Relaxed structures: BiSc on amorphous SiO2

The learned potential PET-MAD made the oxide and the electrode by melting and quenching. DFT then relaxed the atoms toward forces of 0.1 eV/Å.

A periodic stack of oxide and electrode (Bi20O68Sc20Si34), relaxed in r2SCAN:
142
Lattice="10.5 0 0 0 10.5 0 0 0 25.2338" pbc="T T T"
Si 5.656 1.585 0.068
O 2.16 3.766 0.131
Si 2.472 7.893 0.236
O 6.747 8.194 0.331
Si 5.305 9.002 0.398
O 9.198 9.398 0.368
O 4.236 2.216 0.488
O 1.999 6.349 0.454
O 8.605 3.668 0.732
Si 8.144 8.472 1.148
O 6.731 1.852 1.247
Si 3.078 3.062 1.231
O 2.073 8.889 1.458
O 8.99 7.173 1.721
Si 8.036 2.588 1.86
O 4.963 9.298 1.949
O 2.051 2.118 2.043
O 9.13 1.453 2.275
O 3.725 4.121 2.29
O 7.617 9.218 2.479
Si 1.808 9.404 2.992
O 0.228 9.892 3.009
Si 6.105 9.377 3.051
O 7.572 3.277 3.275
Si 9.223 6.804 3.274
Si 9.812 0.657 3.538
O 2.59 0.209 3.614
Si 1.978 1.74 3.619
O 6.117 0.305 3.781
O 10.354 5.699 3.832
Si 3.762 4.145 3.919
O 7.819 6.316 3.93
O 2.359 8.137 3.869
O 5.795 8.161 4.048
O 0.445 1.667 4.162
O 2.784 2.917 4.416
O 5.245 3.787 4.432
O 3.37 5.645 4.445
O 9.825 7.918 4.362
O 8.653 0.273 4.646
Si 6.766 3.33 4.697
Si 2.905 7.11 5.006
Si 7.073 0.41 5.098
Si 0.012 6.664 5.202
Si 7.757 6.005 5.526
O 6.848 1.945 5.563
O 7.416 4.451 5.684
Si 5.718 8.207 5.658
O 1.484 6.806 5.826
O 4.122 7.801 5.895
O 6.435 9.673 6.034
O 6.688 7.007 6.227
O 9.259 6.28 6.262
Bi 0.797 0.843 8.527
Sc 8.821 6.811 8.743
Bi 8.557 9.848 8.964
Bi 9.033 3.888 9.181
Bi 1.327 5.981 9.272
Bi 5.915 7.774 9.713
Bi 6.264 2.449 9.902
Sc 0.581 8.708 10.296
Sc 1.627 3.123 10.435
Bi 2.854 10.498 10.718
Sc 6.657 5.218 10.801
Sc 9.121 1.53 10.987
Sc 5.803 10.355 11.101
Sc 3.29 7.176 11.335
Sc 9.883 5.473 11.694
Sc 8.363 8.412 11.731
Bi 4.087 4.274 11.904
Sc 6.194 2.509 13.11
Bi 0.662 7.69 13.09
Sc 1.011 0.124 13.202
Bi 0.5 3.172 13.17
Bi 7.42 6.077 13.498
Bi 8.111 0.278 13.564
Bi 4.031 0.388 13.923
Sc 5.808 8.596 13.948
Bi 3.716 6.28 14.316
Sc 3.254 3.165 14.623
Sc 8.579 3.873 14.993
Sc 9.035 8.179 15.091
Sc 0.945 5.442 15.42
Bi 5.979 2.995 16.145
Bi 0.527 10.324 16.152
Sc 5.873 5.98 16.4
Sc 8.155 0.972 16.82
Bi 6.726 8.88 16.764
Bi 10.496 2.947 17.07
Sc 3.795 9.668 17.121
Bi 8.997 5.909 17.273
Bi 2.887 6.794 17.433
Sc 0.355 8.071 17.936
O 3.454 0.617 18.375
O 8.004 0.819 19.279
Si 4.903 8.979 19.434
O 3.308 2.966 19.53
O 5.087 5.024 19.543
O 10.155 9.471 19.491
Si 3.082 1.367 19.723
O 5.905 2.612 19.865
O 5.803 7.601 19.868
O 5.798 10.398 19.861
O 1.538 0.963 20.089
Si 6.621 1.228 20.204
Si 4.639 3.598 20.198
Si 8.776 10.169 20.183
Si 5.471 6.217 20.594
Si 0.591 10.335 20.646
O 3.875 9.031 20.778
O 7.8 9.085 20.845
O 3.908 1.078 21.136
O 9.723 0.479 21.25
O 6.688 5.559 21.529
O 4.168 6.385 21.578
O 7.3 1.47 21.696
O 1.196 9.247 21.654
O 4.29 3.834 21.784
Si 4.198 10.151 21.888
Si 7.085 8.975 22.336
O 5.733 9.898 22.451
Si 3.986 5.184 22.659
O 6.575 7.577 22.919
Si 6.655 5.975 23.125
O 3.109 10.173 23.129
Si 7.645 2.037 23.19
O 8.588 3.36 23.249
O 8.421 9.255 23.197
Si 1.608 9.555 23.2
O 2.509 5.251 23.325
O 5.237 5.387 23.718
O 0.368 10.423 23.819
O 6.218 2.272 23.939
O 7.888 5.594 24.124
O 1.664 8.241 24.11
O 8.493 1.056 24.172
Si 9.299 10.17 24.179
Si 8.929 4.371 24.496
O 10.484 4.921 24.461
Si 1.609 5.106 24.687
O 5.495 10.489 25.022
O 4.067 8.093 25.123

A periodic stack of oxide and electrode (Bi20O68Sc20Si34), relaxed in r2SCAN:
142
Lattice="10.5 0 0 0 10.5 0 0 0 26.4268" pbc="T T T"
O 1.656 5.941 0.13
O 3.876 0.085 0.173
O 2.961 3.633 0.658
O 5.546 8.652 0.925
Si 6.945 7.871 1.097
O 10.329 7.699 1.182
Si 0.764 6.397 1.418
Si 4.494 9.775 1.403
O 8.092 8.946 1.463
O 10.361 5.082 1.738
O 1.931 1.428 2.031
O 3.245 8.967 2.045
Si 2.714 2.88 2.097
Si 9.549 8.767 2.143
O 10.291 10.21 2.157
O 5.23 0.378 2.331
O 6.775 6.724 2.262
O 10.164 2.451 2.534
Si 0.496 1.048 2.747
O 1.698 6.869 2.668
O 4.092 2.636 2.891
Si 0.176 3.964 2.877
O 1.794 3.861 2.994
O 4.229 6.669 2.997
Si 2.997 7.732 3.061
Si 5.722 7.057 3.448
Si 4.845 1.36 3.546
O 9.301 8.129 3.622
O 5.838 8.697 3.738
O 10.122 4.605 4.218
O 0.757 0.667 4.324
O 6.142 1.984 4.302
O 2.898 8.439 4.517
O 3.936 0.515 4.59
O 8.873 1.958 4.766
O 7.607 4.24 4.986
O 5.997 6.743 5.042
Si 7.376 2.607 5.091
Si 9.103 8.049 5.242
Si 6.112 8.387 5.343
Si 9.095 4.842 5.425
Si 3.485 9.68 5.403
O 9.123 6.463 5.703
O 7.657 8.696 5.72
O 10.276 9.051 5.792
Si 0.639 10.43 5.762
O 4.876 9.116 6.136
O 2.167 10.137 6.281
Si 9.239 2.189 6.384
O 9.665 3.774 6.576
O 7.588 2.175 6.69
O 10.341 1.018 6.808
Bi 8.693 8.525 9.235
Sc 10.375 0.468 9.299
Bi 2.284 2.76 9.536
Bi 7.683 1.579 9.708
Bi 3.349 7.956 9.738
Bi 9.85 5.68 10.27
Sc 6.088 9.556 10.282
Sc 2.742 0.19 10.734
Sc 5.281 2.53 10.969
Sc 0.584 8.251 11.017
Sc 2.169 5.275 11.146
Sc 10.104 3.013 11.279
Bi 0.128 0.329 12.375
Bi 4.759 4.983 12.576
Sc 4.276 7.797 12.577
Bi 7.33 8.192 12.715
Sc 7.671 0.743 12.804
Bi 4.732 0.247 12.867
Bi 7.717 3.617 13.101
Sc 10.072 5.454 13.49
Bi 1.832 3.381 13.897
Bi 1.435 7.669 13.869
Sc 2.284 0.032 14.463
Sc 4.931 2.623 14.566
Sc 6.816 6.11 14.63
Sc 9.385 9.194 14.592
Sc 9.742 2.05 14.771
Sc 3.547 6.01 15.163
Sc 5.47 9.108 15.461
Bi 7.426 0.764 16.304
Bi 9.35 4.751 16.467
Sc 0.469 7.36 16.692
Bi 6.132 4.19 16.829
Bi 0.324 0.166 16.883
Sc 1.318 3.051 16.888
Bi 3.741 1.016 17.017
Bi 7.927 7.992 16.984
Bi 3.238 8.304 17.522
Bi 3.102 5.045 17.896
Sc 5.604 6.647 18.177
O 0.485 2.982 19.079
O 8.708 4.186 20.088
O 6.215 5.674 20.137
O 5.159 0.764 20.25
Si 10.314 4.007 20.245
Si 1.047 1.947 20.313
O 2.644 2.054 20.289
O 0.564 0.414 20.386
O 0.315 8.148 20.351
O 0.425 5.477 20.609
O 4.89 3.405 20.693
Si 4.16 1.977 20.79
Si 7.746 5.299 20.771
O 8.616 6.638 20.942
Si 10.236 6.847 21.146
Si 0.474 9.537 21.226
O 0.306 2.939 21.398
Si 5.492 4.718 21.372
Si 5.169 0.113 21.761
O 4.449 9.164 21.876
O 6.991 4.58 22.049
O 1.805 9.384 22.144
O 9.601 9.53 22.129
O 4.161 1.327 22.308
O 4.42 5.317 22.384
O 6.562 0.151 22.579
O 10.406 7.181 22.755
Si 3.168 8.9 22.865
O 3.101 7.341 23.293
Si 9.484 8.42 23.34
O 8.052 7.714 23.619
O 0.239 1.38 23.673
Si 4.118 6.164 23.747
Si 6.673 0.247 24.21
O 5.54 6.816 24.192
O 3.458 9.748 24.196
O 8.159 0.794 24.604
O 9.936 9.353 24.613
Si 9.767 0.495 24.705
O 5.388 1.093 24.748
Si 6.806 7.708 24.664
O 6.42 9.268 24.808
O 2.681 1.616 24.904
Si 1.119 2.025 24.941
O 3.444 5.18 24.857
Si 3.87 0.539 25.073
O 1.201 3.643 25.167
Si 2.324 4.596 25.914
O 0.091 1.186 25.979
O 7.275 7.155 26.109

A periodic stack of oxide and electrode (Bi20O68Sc20Si34), relaxed in r2SCAN:
142
Lattice="10.5 0 0 0 10.5 0 0 0 26.3906" pbc="T T T"
Si 3.103 5.189 0.002
Si 1.835 9.392 0.307
Si 0.507 6.609 0.415
O 0.743 1.876 0.503
O 1.54 5.348 0.45
O 1.319 7.948 0.775
O 6.482 8.246 1.029
O 3.977 4.39 1.142
Si 4.155 2.756 1.305
O 9.796 6.494 1.468
O 1.959 10.342 1.606
Si 1.487 1.375 1.879
O 5.445 2.171 2.089
O 2.817 2.268 2.078
O 7.221 0.077 2.269
Si 6.941 8.953 2.402
Si 6.477 1.337 3.038
Si 9.429 6.938 2.97
O 8.299 8.146 2.953
O 0.484 1.472 3.147
O 5.545 8.842 3.25
O 7.447 2.449 3.702
O 8.833 5.609 3.687
O 0.394 7.122 3.739
O 5.774 0.617 4.314
Si 4.815 9.812 4.343
O 3.329 0.047 4.358
O 0.156 3.671 4.495
Si 0.188 2.024 4.658
Si 9.549 4.79 4.877
Si 1.141 6.698 5.154
O 9.225 1.666 5.326
Si 7.838 2.586 5.291
O 2.277 5.565 5.487
O 1.381 1.436 5.588
O 1.845 8.079 5.571
O 4.647 8.791 5.577
O 8.367 4.087 5.694
Si 2.837 0.73 5.794
O 10.271 5.949 5.852
O 6.51 2.429 6.187
O 4.564 4.394 6.208
O 3.906 1.838 6.275
Si 3.249 8.455 6.356
Si 3.392 5.443 6.741
Si 5.041 2.907 6.809
O 2.79 9.967 6.873
O 3.7 7.058 7.066
Sc 9.192 6.366 7.729
O 3 4.863 8.177
Bi 8.028 8.946 8.213
Bi 6.766 5.405 8.923
Sc 0.206 9.817 9.328
Bi 0.847 6.858 9.405
Bi 5.377 2.478 9.459
Bi 9.608 1.982 9.686
Sc 3.897 5.355 9.851
Bi 3.02 0.236 10.438
Sc 7.373 0.077 10.536
Sc 8.486 7.221 10.738
Sc 7.695 3.51 11.251
Bi 5.371 7.982 11.387
Sc 2.114 7.966 11.744
Sc 0.822 1.379 12.102
Sc 4.071 2.633 12.341
Bi 9.926 9.259 12.34
Bi 2.357 4.997 12.484
Bi 7.242 5.874 13.082
Bi 6.721 1.353 13.165
Sc 4.188 10.011 13.181
Bi 9.902 3.679 13.385
Sc 7.336 8.925 13.781
Sc 4.132 6.774 14.116
Sc 0.004 6.422 14.183
Bi 2.386 1.338 14.625
Sc 1.408 9.131 14.729
Bi 5.444 4.173 15.382
Sc 2.15 4.007 15.64
Sc 5.157 1.25 15.711
Bi 5.266 8.785 15.988
Sc 7.366 6.45 16.054
Bi 9.284 8.715 16.099
Bi 2.166 6.825 16.448
Bi 9.725 3.958 16.52
Sc 4.694 5.935 17.738
Sc 7.168 3.349 17.757
Sc 10.067 6.526 17.865
Bi 4.1 3.017 18.026
O 8.011 1.546 19.027
Bi 7.326 6.054 19.037
O 10.488 10.142 19.517
O 10.48 2.284 19.598
Si 9.543 0.978 19.711
O 0.534 7.341 19.843
O 1.168 4.675 20.213
O 6.152 0 20.319
Si 7.236 1.191 20.489
Si 0.291 8.872 20.531
Si 0.461 3.287 20.762
Si 1.171 6.166 20.876
O 8.707 0.745 21.099
O 2.65 6.703 21.277
O 9.43 8.684 21.327
O 4.303 8.805 21.41
O 1.619 9.056 21.482
O 6.633 2.257 21.559
O 9.709 3.774 21.702
Si 5.596 9.735 21.661
O 1.396 2.395 21.761
Si 2.926 8.162 21.977
O 0.24 6.114 22.203
O 6.887 8.939 22.216
Si 8.463 8.856 22.587
O 5.182 0.411 22.717
Si 10.142 4.77 22.921
Si 6.031 1.778 23.011
Si 1.35 2.533 23.385
O 8.651 7.529 23.434
O 8.942 10.096 23.505
O 3.076 7.965 23.588
O 5.154 2.933 23.704
O 0.905 4.074 23.675
O 2.763 2.066 23.975
O 8.94 5.064 23.952
O 7.165 1.418 24.094
O 0.279 1.637 24.174
Si 8.858 6.535 24.646
Si 8.094 0.263 24.709
Si 3.919 2.877 24.74
O 5.392 8.041 24.902
O 3.338 4.347 25.031
Si 3.798 7.963 25.057
O 10.297 6.748 25.361
O 7.338 9.545 25.413
O 7.617 6.805 25.636
Si 0.108 1.029 25.66
O 0.762 10.049 25.683
O 9.015 0.929 25.849
Si 6.705 8.141 25.837
O 3.238 9.224 25.908
O 3.575 6.668 25.993
O 4.261 2.178 26.166

A periodic stack of oxide and electrode (Bi20O68Sc20Si34), relaxed in r2SCAN:
142
Lattice="10.5 0 0 0 10.5 0 0 0 25.4212" pbc="T T T"
Si 1.632 2.008 0.204
O 3.664 8.462 0.184
Si 7.622 3.828 0.349
O 6.271 4.704 0.425
O 0.268 2.654 0.797
Si 4.791 5.134 0.904
O 8.916 4.582 0.963
O 8.286 8.565 1.064
O 7.447 2.477 1.226
O 2.805 2.021 1.274
O 0.942 5.091 1.501
Si 10.276 3.975 1.589
O 4.797 6.576 1.639
Si 3.727 7.787 1.669
O 4.226 4.086 1.986
O 2.266 7.267 2.12
O 5.195 1.641 2.199
Si 3.871 2.556 2.34
O 10.137 7.171 2.436
Si 9.205 8.482 2.38
Si 1.028 6.343 2.529
O 10.154 9.782 2.474
Si 6.697 2.074 2.597
O 4.205 8.871 2.745
O 10.047 3.691 3.178
O 7.527 0.908 3.361
O 1.054 1.181 3.515
O 6.564 3.326 3.65
O 8.217 8.585 3.666
O 3.268 2.498 3.838
Si 0.213 10.355 3.868
O 1.142 5.645 4.003
O 7.611 6.062 4.003
Si 4.58 9.024 4.301
O 4.936 0.078 4.513
Si 0.267 4.35 4.486
Si 7.337 7.581 4.531
Si 1.981 1.924 4.627
O 5.825 8.037 4.668
O 1.072 9.244 4.655
O 9.551 0.212 4.934
Si 8.099 0.838 4.897
O 1.168 3.217 5.22
Si 6.747 3.165 5.263
O 3.4 8.692 5.341
O 8.15 2.361 5.456
O 9.613 4.918 5.482
Si 8.145 5.552 5.482
O 2.307 0.772 5.731
O 7.061 0.059 5.883
Si 5.506 0.625 5.935
O 5.547 2.259 5.858
Si 2.134 9.595 5.877
O 6.955 4.585 6.003
O 8.059 7.16 6.039
O 4.611 0.058 7.115
Sc 8.681 7.785 8.115
Bi 1.412 8.647 8.325
Bi 9.24 0.13 8.805
Bi 5.84 7.689 8.784
Bi 8.752 4.967 8.861
Sc 4.062 10.191 8.905
Bi 6.318 1.781 9.111
Bi 3.565 3.997 9.642
Sc 0.88 4.799 9.844
Sc 6.119 4.959 10.154
Sc 3.478 7.172 10.383
Sc 8.714 2.467 10.54
Sc 6.995 9.693 10.639
Sc 8.264 6.786 11.415
Sc 5.253 1.955 11.834
Bi 0.793 2.625 11.76
Bi 0.841 6.872 11.773
Sc 10.059 9.545 11.869
Bi 3.672 9.869 12.015
Bi 7.279 4.137 12.726
Sc 2.939 4.636 12.651
Bi 7.913 0.746 12.938
Bi 5.182 6.575 12.875
Sc 10.009 4.65 13.68
Sc 1.794 1.001 13.854
Sc 6.049 9.15 14.05
Sc 1.987 8.304 14.234
Bi 8.787 7.497 14.389
Bi 4.293 2.563 14.509
Sc 7.213 2.427 15.288
Bi 1.656 5.568 15.297
Sc 9.498 10.146 15.267
Sc 4.48 5.301 15.867
Bi 10.114 2.5 15.969
Bi 4.252 8.265 16.38
Bi 1.749 10.316 16.604
Sc 2.337 2.843 16.669
Bi 7.351 4.983 16.823
Sc 7.072 7.865 16.875
Bi 7.052 0.146 16.998
O 3.728 4.262 17.486
O 2.529 2.535 18.951
Si 3.658 3.852 19.028
Si 6.687 4.087 19.202
O 7.793 2.878 19.459
O 5.136 3.573 19.594
O 10.449 3.385 19.735
O 2.531 4.643 19.951
Si 1.537 3.316 20.076
O 9.585 0.971 20.298
Si 9.133 2.536 20.29
O 6.905 5.272 20.321
O 8.915 6.998 20.385
O 0.416 9.118 20.413
Si 9.954 7.986 21.14
Si 7.739 6.251 21.267
Si 10.15 10.329 21.281
O 1.607 2.687 21.563
O 8.741 2.862 21.814
O 6.824 7.431 21.901
O 9.089 9.208 21.875
O 0.266 7.048 22.181
O 8.394 5.4 22.476
O 0.413 0.436 22.593
O 2.501 4.734 22.767
Si 1.492 3.495 22.969
Si 8.897 3.948 22.984
O 4.976 9.121 23.139
Si 6.359 8.204 23.233
O 10.484 3.988 23.294
O 3.306 7.123 23.294
Si 0.436 7.344 23.77
O 1.18 8.776 23.895
Si 2.748 5.771 23.958
O 7.43 9.087 24.005
Si 0.54 10.24 24.076
O 7.995 3.483 24.233
Si 4.279 8.05 24.171
O 2.062 2.754 24.262
O 5.685 7.182 24.334
O 1.288 6.211 24.526
O 9.485 7.475 24.467
O 9.597 10.123 24.781
Si 8.685 8.809 24.94
O 1.454 0.496 25.136
O 3.726 5.197 25.097

A periodic stack of oxide and electrode (Bi20O68Sc20Si34), relaxed in r2SCAN:
142
Lattice="10.5 0 0 0 10.5 0 0 0 25.7121" pbc="T T T"
Si 0.885 0.265 0.16
O 5.964 4.339 0.195
Si 0.974 5.868 0.343
O 1.583 1.652 0.724
O 7.743 9.449 0.759
Si 0.648 2.992 0.877
O 5.022 7.728 0.971
O 1.187 4.48 1.176
O 1.115 9.617 1.279
O 0.588 7.026 1.419
Si 5.917 4.924 1.682
O 7.193 5.993 1.862
O 4.42 5.494 1.997
O 10.092 2.7 2.085
Si 4.243 7.105 2.237
Si 1.256 8.281 2.19
Si 7.8 9.812 2.305
O 2.788 7.779 2.432
O 6.647 0.484 2.544
O 9.253 10.392 2.713
O 6.493 4.056 2.99
Si 7.635 5.247 3.277
O 7.529 8.53 3.281
O 9.145 4.729 3.446
Si 9.904 3.307 3.574
O 5.053 7.404 3.593
O 0.51 8.691 3.599
Si 5.896 0.683 3.933
Si 10.274 10.115 3.952
O 0.974 0.718 4.15
O 4.415 1.299 4.211
Si 6.49 7.699 4.241
O 0.866 3.337 4.326
O 9.001 2.339 4.507
O 7.306 6.288 4.473
O 5.733 9.66 4.518
O 6.766 1.419 5.07
Si 1.171 1.985 5.185
O 9.329 10.335 5.302
Si 3.944 1.15 5.782
Si 9.174 1.406 5.845
O 2.598 1.955 5.916
O 6.141 7.884 5.95
Si 5.434 9.362 6.111
O 3.953 10.053 6.225
O 0.134 1.804 6.415
Si 6.597 1.292 6.696
O 5.021 1.844 6.886
O 8.119 1.672 7.074
O 6.436 10.203 7.061
Sc 7.472 7.155 7.622
Bi 2.714 5.185 7.885
Bi 9.521 5.123 7.959
Bi 5.962 4.931 8.205
Sc 4.268 2.81 8.96
Sc 0.813 6.803 9.568
Bi 2.602 9.257 9.623
Bi 6.703 8.269 10.176
Sc 4.31 6.638 10.441
Sc 1.412 1.235 10.69
Sc 7.923 5.038 10.666
Bi 2.184 4.323 10.791
Bi 6.153 1.921 10.903
Sc 8.632 10.182 11.4
Bi 9.567 2.628 11.83
Sc 4.734 9.964 11.793
Bi 9.691 7.206 11.95
Sc 1.423 8.867 12.386
Sc 4.15 3.272 12.93
Bi 2.32 0.955 13.385
Bi 6.511 5.077 13.366
Bi 3.748 7.458 13.469
Sc 7.214 2.132 13.769
Sc 9.509 4.949 13.834
Bi 7.109 9.757 13.828
Bi 1.926 4.525 14.489
Sc 4.218 9.968 15.173
Sc 6.262 7.38 15.267
Bi 4.993 2.251 15.782
Bi 9.632 2.558 15.941
Bi 9.088 6.883 16.131
Sc 2.079 1.851 16.272
Sc 8.692 9.886 16.324
Sc 6.997 4.331 16.386
Sc 1.596 6.453 16.618
Bi 1.455 9.462 16.773
Bi 4.565 5.768 17.244
Bi 6.159 9.48 17.731
Si 0.139 3.57 18.247
O 0.963 5.025 18.221
O 7.419 4.658 18.392
Sc 7.182 6.787 18.384
Sc 3.571 8.211 18.497
O 1.342 2.478 18.717
Si 1.826 6.011 19.382
O 9.604 3.673 19.56
Si 8.197 4.453 19.774
O 8.5 6.078 20.128
O 2.622 0.607 20.233
Si 1.46 1.73 20.182
O 2.876 5.005 20.183
O 0.039 0.878 20.284
O 9.611 8.452 20.339
O 3.238 8.54 20.379
O 0.643 6.271 20.53
O 7.216 3.844 20.905
Si 9.727 6.915 20.9
Si 10.101 9.924 20.946
Si 2.576 9.752 21.145
O 1.919 2.859 21.304
O 4.582 3.369 21.488
Si 3.067 4.048 21.466
O 1.008 9.501 21.632
O 8.722 10.295 21.705
Si 6.146 3.131 21.916
O 6.676 1.575 22.045
O 9.43 6.666 22.479
O 3.282 10.01 22.586
Si 7.97 0.819 22.683
O 2.859 5.007 22.807
O 9.097 1.898 23.178
O 6.279 3.774 23.386
O 2.234 7.691 23.372
Si 2.964 6.282 23.813
Si 2.634 9.227 23.839
O 7.611 10.48 24.025
Si 9.117 6.536 24.068
O 4.513 6.652 24.159
O 7.91 5.491 24.404
O 6.317 8.37 24.525
O 1.465 10.142 24.498
O 8.853 8.066 24.552
Si 7.071 4.134 24.731
Si 9.3 2.107 24.768
O 10.367 5.944 24.892
Si 7.677 9.119 24.897
O 3.778 9.082 24.969
O 10.474 3.153 25.116
Si 4.904 7.931 25.087
O 7.941 2.855 25.268
O 2.389 6.002 25.305
O 9.832 0.729 25.522

A periodic stack of oxide and electrode (Bi20O68Sc20Si34), relaxed in r2SCAN:
142
Lattice="10.5 0 0 0 10.5 0 0 0 24.1287" pbc="T T T"
Si 6.498 5.186 0.276
O 8.929 2.955 0.458
Si 3.759 6.358 0.456
O 2.9 5.004 0.783
O 5.336 10.164 0.846
Si 3.994 0.609 0.923
O 5.273 6.022 0.855
O 7.921 10.331 0.91
Si 0.242 7.485 0.98
O 9.117 7.611 1.047
O 0.552 5.901 1.113
O 0.866 3.219 1.286
O 2.724 10.183 1.29
O 7.671 5.295 1.397
O 3.319 7.601 1.371
Si 1.521 4.697 1.575
Si 9.882 2.676 1.737
Si 8.276 6.64 2.038
O 4.124 1.765 2.065
O 0.996 8.36 2.141
Si 2.565 8.81 2.115
O 9.767 1.099 2.222
Si 8.279 0.388 2.382
O 7.346 1.659 2.706
O 7.057 7.44 2.739
O 9.383 3.619 2.96
O 1.705 4.709 3.189
O 9.39 6.347 3.162
O 5.687 3.485 3.51
O 7.922 9.757 3.529
Si 4.46 2.339 3.56
O 3.271 9.133 3.561
Si 7.164 8.388 4.035
Si 6.745 2.329 4.051
O 3.412 6.642 4.066
O 3.107 2.79 4.317
O 5.463 1.329 4.439
Si 9.464 3.584 4.568
Si 1.903 3.843 4.558
Si 3.995 8.096 4.589
O 5.615 8.414 4.638
Si 9.558 6.524 4.738
O 0.483 3.108 4.923
O 8.14 2.619 4.979
O 0.617 6.937 5.011
O 8.291 7.62 5.097
Si 2.206 6.548 5.211
O 9.209 5.025 5.297
O 2.223 4.991 5.685
O 2.947 7.891 5.975
Bi 10.332 10.34 6.59
Sc 8.252 1.657 7.131
Sc 8.303 8.305 7.201
Bi 5.896 3.419 7.42
Sc 1.882 8.906 7.987
Bi 5.693 6.834 8.085
Bi 6.546 10.181 8.493
Bi 2.744 1.099 8.597
Sc 8.056 4.948 8.627
Bi 10.143 7.021 9.007
Bi 10.024 2.824 9.159
Sc 4.224 3.409 9.705
Sc 9.649 10.238 9.781
Sc 7.317 1.985 10.29
Sc 4.334 9.8 10.366
Sc 7.388 7.693 10.498
Bi 2.193 4.766 11.137
Bi 1.556 9.13 11.221
Sc 1.485 1.808 11.429
Bi 6.763 4.684 11.353
Sc 9.773 5.23 11.511
Bi 4.934 1.627 12.005
Bi 4.894 7.729 12.416
Bi 9.26 1.136 12.583
Sc 6.934 9.888 12.988
Sc 2.118 6.836 13.22
Sc 4.202 4.266 13.277
Sc 9.96 8.634 13.468
Sc 7.343 6.476 13.595
Sc 3.362 10.25 13.657
Sc 7.078 2.741 13.88
Bi 9.97 5.61 14.506
Bi 1.885 2.016 14.811
Sc 4.848 7.707 15.401
Bi 5.72 0.358 15.544
Bi 1.906 8.72 15.644
Bi 6.119 4.862 15.729
Bi 2.564 5.199 15.657
Bi 7.88 8.549 15.657
Sc 4.195 2.753 16.508
O 7.517 10.297 18.349
O 9.368 1.685 18.611
O 1.77 1.947 18.767
O 6.567 7.398 18.804
O 4.353 2.669 18.923
O 6.914 2.443 19.048
Si 7.922 1.165 19.178
Si 7.029 8.931 19.156
O 1.343 5.84 19.324
Si 0.237 2.011 19.397
O 5.75 4.888 19.524
Si 5.709 3.279 19.721
Si 3.013 2.248 19.801
O 0.095 3.519 20.038
Si 6.411 6.297 20.042
O 5.969 9.632 20.251
Si 1.299 4.556 20.381
O 8.168 8.741 20.364
O 0.326 0.84 20.492
O 2.612 3.616 20.572
Si 1.586 6.865 20.601
O 3.081 7.438 20.556
O 7.849 5.83 20.662
O 7.909 0.777 20.791
O 3.379 1.063 20.834
O 0.634 8.107 20.984
O 5.521 7.063 21.18
O 5.505 2.944 21.311
Si 7.292 9.82 21.253
O 1.331 5.598 21.657
Si 4.138 7.706 21.748
Si 0.242 0.639 22.07
Si 3.242 0.243 22.239
O 7.884 3.036 22.169
Si 8.429 5.91 22.179
O 3.992 9.294 22.173
O 9.098 7.329 22.419
Si 10.306 8.35 22.36
O 9.76 9.892 22.427
O 1.671 0.092 22.56
O 10.355 2.092 22.674
Si 6.383 2.766 22.67
O 9.519 4.773 22.658
O 6.96 9.443 22.785
Si 9.237 3.213 23.015
O 3.709 6.821 23.039
O 7.116 5.881 23.103
O 6.401 1.307 23.306
O 3.768 1.125 23.517
O 0.725 8.057 23.672
O 5.98 3.735 23.909
Si 6.653 10.415 24.053
